Relaxed structures: Fm-3m KI(100) on Fd-3m Si(110)

5 cells of KI(100) on 6 of Si(110), with [031] along [001]; the film is strained by +3.9% and −2.0% in the plane and +0.1% along its normal. The learned potential PET-MAD placed the film on the substrate, for up to three pairs of terminations. DFT then relaxed up to 6 Å on each side of the interface, with the rest of the substrate held and the rest of the film rigid, and the same atoms of each slab alone.

The interface (12 H, 30 I, 30 K and 144 Si atoms), relaxed in r2SCAN+rVV10:
216
Lattice="0 10.862 0 -11.5209 0 0 0 0 57.6" pbc="T T F"
H -11.513 2.223 7.098
H -7.673 2.223 7.098
H -3.832 2.223 7.098
H -9.589 4.58 7.098
H -5.749 4.58 7.098
H -1.909 4.58 7.098
H -11.513 7.654 7.098
H -7.673 7.654 7.098
H -3.832 7.654 7.098
H -9.589 10.011 7.098
H -5.749 10.011 7.098
H -1.909 10.011 7.098
Si -9.593 0.02 8.314
Si -5.753 0.02 8.314
Si -1.913 0.02 8.314
Si -11.513 1.355 8.315
Si -7.672 1.355 8.315
Si -3.832 1.355 8.315
Si -9.593 5.451 8.314
Si -5.753 5.451 8.314
Si -1.913 5.451 8.314
Si -11.513 6.786 8.315
Si -7.672 6.786 8.315
Si -3.832 6.786 8.315
Si -11.515 2.723 10.214
Si -7.675 2.723 10.214
Si -3.834 2.723 10.214
Si -9.594 4.077 10.213
Si -5.754 4.077 10.213
Si -1.914 4.077 10.213
Si -11.515 8.154 10.214
Si -7.675 8.154 10.214
Si -3.834 8.154 10.214
Si -9.594 9.508 10.213
Si -5.754 9.508 10.213
Si -1.914 9.508 10.213
Si -9.599 0.004 12.128
Si -5.758 0.004 12.128
Si -1.918 0.004 12.128
Si -11.517 1.359 12.127
Si -7.677 1.359 12.127
Si -3.836 1.359 12.127
Si -9.599 5.435 12.128
Si -5.758 5.435 12.128
Si -1.918 5.435 12.128
Si -11.517 6.79 12.127
Si -7.677 6.79 12.127
Si -3.836 6.79 12.127
Si -7.681 2.716 14.041
Si -3.84 2.716 14.041
Si 0 2.716 14.041
Si -9.601 4.073 14.041
Si -5.76 4.073 14.041
Si -1.92 4.073 14.041
Si -7.681 8.146 14.041
Si -3.84 8.146 14.041
Si 0 8.146 14.041
Si -9.601 9.504 14.041
Si -5.76 9.504 14.041
Si -1.92 9.504 14.041
Si -9.601 0 15.961
Si -5.76 0 15.961
Si -1.92 0 15.961
Si -7.681 1.358 15.961
Si -3.84 1.358 15.961
Si 0 1.358 15.961
Si -9.601 5.431 15.961
Si -5.76 5.431 15.961
Si -1.92 5.431 15.961
Si -7.681 6.789 15.961
Si -3.84 6.789 15.961
Si 0 6.789 15.961
Si -7.681 2.716 17.881
Si -3.84 2.716 17.881
Si 0 2.716 17.881
Si -9.601 4.073 17.881
Si -5.76 4.073 17.881
Si -1.92 4.073 17.881
Si -7.681 8.146 17.881
Si -3.84 8.146 17.881
Si 0 8.146 17.881
Si -9.601 9.504 17.881
Si -5.76 9.504 17.881
Si -1.92 9.504 17.881
Si -9.601 0 19.802
Si -5.76 0 19.802
Si -1.92 0 19.802
Si -7.681 1.358 19.802
Si -3.84 1.358 19.802
Si 0 1.358 19.802
Si -9.601 5.431 19.802
Si -5.76 5.431 19.802
Si -1.92 5.431 19.802
Si -7.681 6.789 19.802
Si -3.84 6.789 19.802
Si 0 6.789 19.802
Si -7.681 2.716 21.722
Si -3.84 2.716 21.722
Si 0 2.716 21.722
Si -9.601 4.073 21.722
Si -5.76 4.073 21.722
Si -1.92 4.073 21.722
Si -7.681 8.146 21.722
Si -3.84 8.146 21.722
Si 0 8.146 21.722
Si -9.601 9.504 21.722
Si -5.76 9.504 21.722
Si -1.92 9.504 21.722
Si -9.601 0 23.642
Si -5.76 0 23.642
Si -1.92 0 23.642
Si -7.681 1.358 23.642
Si -3.84 1.358 23.642
Si 0 1.358 23.642
Si -9.601 5.431 23.642
Si -5.76 5.431 23.642
Si -1.92 5.431 23.642
Si -7.681 6.789 23.642
Si -3.84 6.789 23.642
Si 0 6.789 23.642
Si -11.52 2.697 25.584
Si -7.674 2.694 25.584
Si -3.838 2.737 25.565
Si -9.596 4.048 25.562
Si -5.764 4.082 25.571
Si -1.913 4.079 25.559
Si -7.684 8.14 25.58
Si -0.011 8.129 25.58
Si -3.841 8.167 25.567
Si -9.613 9.488 25.573
Si -5.763 9.523 25.584
Si -1.919 9.519 25.576
Si -1.954 0.045 27.506
Si -5.718 0.062 27.517
Si -11.501 1.313 27.513
Si -7.72 1.291 27.512
Si -3.82 1.474 27.541
Si -9.608 5.323 27.525
Si -5.729 5.494 27.476
Si -1.952 5.473 27.475
Si -11.488 6.74 27.509
Si -7.722 6.717 27.484
Si -3.835 6.886 27.53
Si -9.612 10.751 27.555
Si -5.719 3.802 29.047
Si -2.09 3.757 29.034
Si -7.837 2.983 29.09
Si -11.381 8.431 29.094
Si -7.755 8.419 29.05
Si -5.621 9.198 29.062
Si -2.006 9.179 29.06
Si -11.477 2.853 29.304
Si -3.905 2.492 29.709
Si -9.656 4.325 29.665
Si -3.824 7.859 29.705
Si -9.547 9.742 29.708
I -0.146 1.522 31.566
K -7.413 0.084 32.521
K -0.711 8.763 32.721
K -5.293 6.69 32.774
I -1.86 5.512 32.889
K -3.341 2.414 33.032
I -6.665 3.448 33.047
K -9.972 4.646 32.987
I -8.749 7.828 33.032
I -4.067 9.946 33.039
I -7.679 0.2 36.34
I -0.693 8.905 36.348
K -1.89 5.645 36.399
I -5.315 6.68 36.421
K -8.75 7.776 36.447
K -11.071 1.259 36.517
I -2.97 2.342 36.471
K -6.491 3.438 36.466
I -9.98 4.505 36.461
K -4.205 9.949 36.451
K -7.635 0.186 39.934
I -11.092 1.272 39.934
K -3.027 2.358 39.934
I -6.483 3.445 39.934
K -9.94 4.531 39.934
I -1.875 5.617 39.934
K -5.331 6.703 39.934
I -8.787 7.789 39.934
K -0.723 8.876 39.934
I -4.179 9.962 39.934
I -7.635 0.186 43.443
K -11.092 1.272 43.443
I -3.027 2.358 43.443
K -6.483 3.445 43.443
I -9.94 4.531 43.443
K -1.875 5.617 43.443
I -5.331 6.703 43.443
K -8.787 7.789 43.443
I -0.723 8.876 43.443
K -4.179 9.962 43.443
I -11.088 1.276 46.93
I -6.48 3.449 46.93
I -1.872 5.621 46.93
I -8.784 7.793 46.93
I -4.176 9.966 46.93
K -7.625 0.188 46.954
K -3.017 2.361 46.954
K -9.929 4.533 46.954
K -5.321 6.705 46.954
K -0.712 8.878 46.954
K -11.086 1.272 50.396
K -6.478 3.445 50.396
K -1.87 5.617 50.396
K -8.782 7.79 50.396
K -4.174 9.962 50.396
I -7.632 0.187 50.461
I -3.024 2.36 50.461
I -9.936 4.532 50.461
I -5.328 6.704 50.461
I -0.72 8.877 50.461

The strained slab of Fm-3m KI(100) alone (30 I and 30 K atoms), relaxed in r2SCAN+rVV10:
60
Lattice="0 10.862 0 -11.5209 0 0 0 0 30.72" pbc="T T F"
I -11.089 1.279 6.588
I -6.48 3.452 6.588
I -1.872 5.624 6.588
I -8.784 7.796 6.588
I -4.176 9.969 6.588
K -7.63 0.192 6.654
K -3.022 2.364 6.654
K -9.934 4.537 6.654
K -5.326 6.709 6.654
K -0.718 8.881 6.654
I -7.634 0.191 10.119
K -11.088 1.276 10.095
I -3.026 2.363 10.119
K -6.48 3.449 10.095
I -9.938 4.535 10.119
K -1.871 5.621 10.095
I -5.33 6.708 10.119
K -8.784 7.793 10.095
I -0.722 8.88 10.119
K -4.176 9.966 10.095
K -7.635 0.191 13.605
I -11.092 1.277 13.605
K -3.027 2.364 13.605
I -6.483 3.45 13.605
K -9.94 4.536 13.605
I -1.875 5.622 13.605
K -5.331 6.708 13.605
I -8.787 7.795 13.605
K -0.723 8.881 13.605
I -4.179 9.967 13.605
I -7.635 0.191 17.114
K -11.092 1.277 17.114
I -3.027 2.364 17.114
K -6.483 3.45 17.114
I -9.94 4.536 17.114
K -1.875 5.622 17.114
I -5.331 6.708 17.114
K -8.787 7.795 17.114
I -0.723 8.881 17.114
K -4.179 9.967 17.114
K -7.625 0.193 20.625
I -11.088 1.281 20.601
K -3.017 2.366 20.625
I -6.48 3.454 20.601
K -9.929 4.538 20.625
I -1.872 5.626 20.601
K -5.321 6.711 20.625
I -8.784 7.798 20.601
K -0.712 8.883 20.625
I -4.176 9.971 20.601
I -7.632 0.192 24.132
K -11.086 1.277 24.067
I -3.024 2.365 24.132
K -6.478 3.45 24.067
I -9.936 4.537 24.132
K -1.87 5.622 24.067
I -5.328 6.71 24.132
K -8.782 7.795 24.067
I -0.72 8.882 24.132
K -4.174 9.967 24.067
